Relaxed structures from a DFT study of the Σ11 (441)/(-2-25)[1-10] asymmetric tilt grain boundary in fcc Rh

They can include metastable forms and reference structures, such as a clean host or a free molecule. Learned potentials proposed many of the starting structures, and made any amorphous part.

One form of the boundary (Rh81), relaxed in r2SCAN:
81
Lattice="2.6874 0 0 0 15.4382 0.0042 -1.3437 4.3676 27.236" pbc="T T T"
Rh 1.344 7.719 0
Rh 0 13.589 0.315
Rh 1.344 3.958 0.704
Rh 0 9.832 0.93
Rh 1.344 0.236 1.346
Rh 0 6.069 1.692
Rh 1.344 11.941 1.923
Rh 0 2.327 2.345
Rh 1.344 8.184 2.616
Rh 0 14.031 2.974
Rh 1.344 4.427 3.367
Rh 0 10.311 3.555
Rh 1.344 0.684 4.021
Rh 0 6.545 4.338
Rh 1.344 12.387 4.579
Rh 0 2.781 4.999
Rh 1.344 8.709 5.153
Rh 0 14.453 5.648
Rh 1.344 4.983 6.037
Rh 0 10.744 6.216
Rh 1.344 16.476 6.718
Rh 1.344 12.817 7.232
Rh 1.344 7.81 7.356
Rh 0 3.135 7.532
Rh 0 5.792 8.244
Rh 1.344 10.341 8.446
Rh 0 14.888 8.487
Rh 1.344 3.909 9.549
Rh 0 8.309 9.538
Rh 1.344 12.756 9.741
Rh 0 1.71 9.969
Rh 1.344 6.256 10.601
Rh 0 10.682 10.755
Rh 1.344 15.108 10.91
Rh 0 4.213 11.749
Rh 1.344 8.603 11.835
Rh 0 13.014 12.008
Rh 1.344 2.043 12.425
Rh 0 6.541 12.923
Rh 1.344 10.941 13.089
Rh 0 15.358 13.222
Rh 1.344 4.456 14.012
Rh 0 8.872 14.146
Rh 1.344 13.272 14.312
Rh 0 17.771 14.809
Rh 1.344 6.799 15.227
Rh 0 11.21 15.4
Rh 1.344 15.6 15.485
Rh 0 4.705 16.325
Rh 1.344 9.131 16.48
Rh 0 13.557 16.634
Rh 1.344 18.103 17.265
Rh 0 7.057 17.494
Rh 1.344 11.504 17.697
Rh 0 15.904 17.686
Rh 1.344 4.925 18.748
Rh 0 9.472 18.789
Rh 1.344 14.021 18.99
Rh 1.344 16.678 19.702
Rh 0 12.003 19.879
Rh 0 6.996 20.003
Rh 0 3.337 20.517
Rh 1.344 9.069 21.019
Rh 0 14.83 21.198
Rh 1.344 5.36 21.587
Rh 0 11.105 22.082
Rh 1.344 17.032 22.236
Rh 0 7.426 22.656
Rh 1.344 13.268 22.897
Rh 0 19.129 23.214
Rh 1.344 9.502 23.679
Rh 0 15.386 23.868
Rh 1.344 5.782 24.261
Rh 0 11.629 24.618
Rh 1.344 17.486 24.89
Rh 0 7.872 25.311
Rh 1.344 13.744 25.543
Rh 0 19.577 25.889
Rh 1.344 9.982 26.305
Rh 0 15.856 26.531
Rh 1.344 6.225 26.919

One form of the boundary (Rh73), relaxed in r2SCAN:
73
Lattice="2.6874 0 0 0 15.4382 -0.0033 -1.3437 -2.5653 24.6181" pbc="T T T"
Rh 0.672 2.906 0.227
Rh 2.016 8.778 0.419
Rh 0.672 14.599 0.813
Rh 2.016 5.024 1.265
Rh 0.672 10.911 1.369
Rh 2.016 1.253 1.853
Rh 0.672 7.144 2.23
Rh 2.016 12.946 2.467
Rh 0.672 3.357 2.858
Rh 2.016 9.31 2.925
Rh 0.672 15.034 3.463
Rh 2.016 5.54 3.921
Rh 0.672 11.322 4.149
Rh 2.016 1.608 4.545
Rh 2.016 13.527 5.13
Rh 2.016 8.924 5.27
Rh 0.672 3.689 5.377
Rh 0.672 6.807 5.913
Rh 0.672 0.222 6.426
Rh 2.016 11.307 6.477
Rh 2.016 4.863 7.178
Rh 0.672 9.245 7.471
Rh 2.016 13.645 7.695
Rh 0.672 2.618 7.842
Rh 2.016 7.143 8.354
Rh 2.016 0.565 8.842
Rh 0.672 11.577 8.758
Rh 0.672 5.031 9.401
Rh 2.016 9.481 9.771
Rh 0.672 13.913 9.986
Rh 2.016 2.892 10.216
Rh 0.672 7.376 10.668
Rh 2.016 11.829 11.078
Rh 0.672 0.805 11.208
Rh 2.016 5.264 11.665
Rh 0.672 9.73 12.076
Rh -0.672 14.153 12.306
Rh 0.672 3.138 12.541
Rh -0.672 7.603 12.953
Rh 0.672 12.062 13.409
Rh -0.672 1.039 13.539
Rh 0.672 5.492 13.95
Rh -0.672 9.975 14.402
Rh 0.672 -1.045 14.632
Rh -0.672 3.387 14.847
Rh 0.672 7.836 15.216
Rh -0.672 12.303 15.776
Rh 0.672 1.29 15.859
Rh -0.672 5.725 16.263
Rh 0.672 10.249 16.775
Rh -0.672 -0.777 16.922
Rh 0.672 3.623 17.146
Rh -0.672 8.004 17.44
Rh -0.672 1.561 18.141
Rh 0.672 12.645 18.191
Rh 0.672 6.061 18.705
Rh 0.672 9.179 19.241
Rh -0.672 3.943 19.347
Rh -0.672 -0.659 19.488
Rh -0.672 11.26 20.073
Rh 0.672 1.546 20.469
Rh -0.672 7.328 20.696
Rh 0.672 -2.166 21.154
Rh -0.672 3.558 21.693
Rh 0.672 9.51 21.759
Rh -0.672 -0.078 22.151
Rh 0.672 5.724 22.388
Rh -0.672 11.615 22.765
Rh 0.672 1.957 23.248
Rh -0.672 7.844 23.352
Rh 0.672 -1.732 23.804
Rh -0.672 4.09 24.199
Rh 0.672 9.961 24.39

One form of the boundary (Rh77), relaxed in r2SCAN:
77
Lattice="2.6874 0 0 0 15.4382 -0.006 1.3437 -4.5242 25.9582" pbc="T T T"
Rh 0.672 2.937 0.103
Rh 2.016 8.756 0.526
Rh 0.672 14.611 0.863
Rh 2.016 5.047 1.117
Rh 0.672 10.86 1.518
Rh 2.016 1.281 1.753
Rh 0.672 7.119 2.166
Rh 2.016 12.975 2.54
Rh 0.672 3.414 2.727
Rh 2.016 9.23 3.185
Rh 0.672 -0.346 3.509
Rh 2.016 5.465 3.795
Rh 0.672 11.336 4.166
Rh 2.016 1.8 4.281
Rh 0.672 7.561 4.815
Rh 2.016 13.519 5.212
Rh 0.672 3.828 5.474
Rh 2.016 9.587 5.875
Rh 2.016 6.013 6.45
Rh 2.016 1.362 6.616
Rh 0.672 11.681 6.686
Rh 0.672 -0.744 7.272
Rh 0.672 8.142 7.722
Rh 2.016 3.758 7.78
Rh 2.016 12.767 8.536
Rh 0.672 1.702 8.821
Rh 2.016 6.11 9.004
Rh 0.672 10.524 9.149
Rh 2.016 -0.387 9.737
Rh 0.672 4.037 10.064
Rh 2.016 8.476 10.15
Rh 0.672 12.952 10.741
Rh 2.016 1.947 11.125
Rh 0.672 6.378 11.272
Rh 2.016 10.801 11.534
Rh 0.672 -0.142 12.089
Rh 2.016 4.285 12.381
Rh 0.672 8.71 12.515
Rh 2.016 13.171 12.972
Rh 3.359 2.194 13.442
Rh 2.016 6.619 13.575
Rh 3.359 11.046 13.868
Rh 2.016 0.103 14.422
Rh 3.359 4.526 14.685
Rh 2.016 8.957 14.831
Rh 3.359 -2.048 15.215
Rh 2.016 2.428 15.807
Rh 3.359 6.867 15.892
Rh 2.016 11.291 16.219
Rh 3.359 0.38 16.808
Rh 2.016 4.794 16.952
Rh 3.359 9.202 17.136
Rh 2.016 -1.863 17.42
Rh 3.359 2.762 18.234
Rh 2.016 7.145 18.176
Rh 3.359 11.648 18.684
Rh 3.359 -0.777 19.271
Rh 2.016 9.541 19.34
Rh 2.016 4.891 19.506
Rh 2.016 1.317 20.081
Rh 3.359 7.076 20.482
Rh 2.016 -2.615 20.745
Rh 3.359 3.342 21.142
Rh 2.016 9.104 21.675
Rh 3.359 -0.432 21.79
Rh 2.016 5.438 22.161
Rh 3.359 11.25 22.448
Rh 2.016 1.674 22.771
Rh 3.359 7.49 23.229
Rh 2.016 -2.071 23.417
Rh 3.359 3.785 23.791
Rh 2.016 9.622 24.203
Rh 3.359 0.044 24.439
Rh 2.016 5.857 24.839
Rh 3.359 -3.707 25.094
Rh 2.016 2.148 25.431
Rh 3.359 7.967 25.853

One form of the boundary (Rh75), relaxed in r2SCAN:
75
Lattice="2.6874 0 0 0 15.4382 -0.0007 1.3437 3.5658 25.286" pbc="T T T"
Rh 0 0 0
Rh 1.344 5.833 0.289
Rh 2.687 11.7 0.721
Rh 1.344 2.1 0.985
Rh 2.687 7.949 1.31
Rh 1.344 13.802 1.65
Rh 2.687 4.199 1.926
Rh 1.344 10.043 2.358
Rh 2.687 0.464 2.667
Rh 1.344 6.326 2.921
Rh 2.687 12.168 3.352
Rh 1.344 2.574 3.639
Rh 2.687 8.383 3.991
Rh 1.344 14.271 4.311
Rh 2.687 4.703 4.46
Rh 1.344 10.5 4.987
Rh 2.687 1.009 5.342
Rh 1.344 6.744 5.676
Rh 2.687 12.538 6.03
Rh 2.687 8.97 6.639
Rh 2.687 4.358 6.81
Rh 1.344 14.634 6.833
Rh 1.344 2.222 7.374
Rh 1.344 11.098 7.886
Rh 2.687 6.758 8.001
Rh 2.687 15.744 8.676
Rh 1.344 4.713 9.011
Rh 2.687 9.099 9.202
Rh 1.344 13.498 9.285
Rh 2.687 2.597 9.821
Rh 1.344 7.042 10.285
Rh 2.687 11.461 10.305
Rh 1.344 15.934 10.895
Rh 2.687 4.957 11.315
Rh 1.344 9.375 11.486
Rh 2.687 13.786 11.661
Rh 1.344 2.832 12.131
Rh 2.687 7.297 12.619
Rh 1.344 11.706 12.667
Rh 2.687 16.17 13.156
Rh 1.344 5.217 13.625
Rh 2.687 9.627 13.8
Rh 1.344 14.046 13.971
Rh 2.687 3.069 14.391
Rh 1.344 7.542 14.982
Rh 2.687 11.961 15.001
Rh 1.344 16.406 15.465
Rh 2.687 5.505 16.001
Rh 1.344 9.904 16.084
Rh 2.687 14.29 16.275
Rh 1.344 3.259 16.61
Rh 1.344 12.244 17.285
Rh 2.687 7.905 17.401
Rh 2.687 16.781 17.913
Rh 2.687 4.369 18.453
Rh 1.344 14.644 18.476
Rh 1.344 10.032 18.647
Rh 1.344 6.465 19.256
Rh 2.687 12.259 19.61
Rh 1.344 17.994 19.944
Rh 2.687 8.503 20.299
Rh 1.344 14.3 20.826
Rh 2.687 4.732 20.975
Rh 1.344 10.62 21.295
Rh 2.687 16.429 21.647
Rh 1.344 6.835 21.934
Rh 2.687 12.677 22.365
Rh 1.344 18.539 22.619
Rh 2.687 8.96 22.928
Rh 1.344 14.804 23.36
Rh 2.687 5.201 23.637
Rh 1.344 11.054 23.977
Rh 2.687 16.902 24.301
Rh 1.344 7.303 24.566
Rh 2.687 13.169 24.997
